Relaxed crystal structures

MoSe2 (P63/mmc), relaxed in r2SCAN+D4:
{"group": "P6_3/mmc", "cell": {"a": 3.308, "c": 13.166}, "sites": [["Mo", "2c", "1/3", "2/3", 0.25], ["Se", "4f", "1/3", "2/3", 0.6243]]}

MoTe2 (P63/mmc), relaxed in r2SCAN+D4:
{"group": "P6_3/mmc", "cell": {"a": 3.546, "c": 14.254}, "sites": [["Mo", "2c", "1/3", "2/3", 0.25], ["Te", "4f", "1/3", "2/3", 0.6243]]}

WTe2 (P63/mmc), relaxed in r2SCAN+D4:
{"group": "P6_3/mmc", "cell": {"a": 3.544, "c": 14.29}, "sites": [["W", "2c", "1/3", "2/3", 0.25], ["Te", "4f", "1/3", "2/3", 0.6242]]}

TiSe2 (P63/mmc), relaxed in r2SCAN+D4:
{"group": "P6_3/mmc", "cell": {"a": 3.489, "c": 12.971}, "sites": [["Ti", "2c", "1/3", "2/3", 0.25], ["Se", "4f", "1/3", "2/3", 0.6268]]}

WSi2 (P63/mmc), relaxed in r2SCAN+D4:
{"group": "P6_3/mmc", "cell": {"a": 3.638, "c": 8.082}, "sites": [["W", "2c", "1/3", "2/3", 0.25], ["Si", "4f", "1/3", "2/3", 0.5803]]}

ZnSi2 (P63/mmc), relaxed in r2SCAN+D4:
{"group": "P6_3/mmc", "cell": {"a": 3.812, "c": 11.005}, "sites": [["Zn", "2c", "1/3", "2/3", 0.25], ["Si", "4f", "1/3", "2/3", 0.4643]]}

Si2S (P63/mmc), relaxed in r2SCAN+D4:
{"group": "P6_3/mmc", "cell": {"a": 3.913, "c": 9.876}, "sites": [["S", "2c", "1/3", "2/3", 0.25], ["Si", "4f", "1/3", "2/3", 0.4642]]}

MoPo2 (P63/mmc), relaxed in r2SCAN+D4:
{"group": "P6_3/mmc", "cell": {"a": 3.657, "c": 14.588}, "sites": [["Mo", "2c", "1/3", "2/3", 0.25], ["Po", "4f", "1/3", "2/3", 0.6226]]}
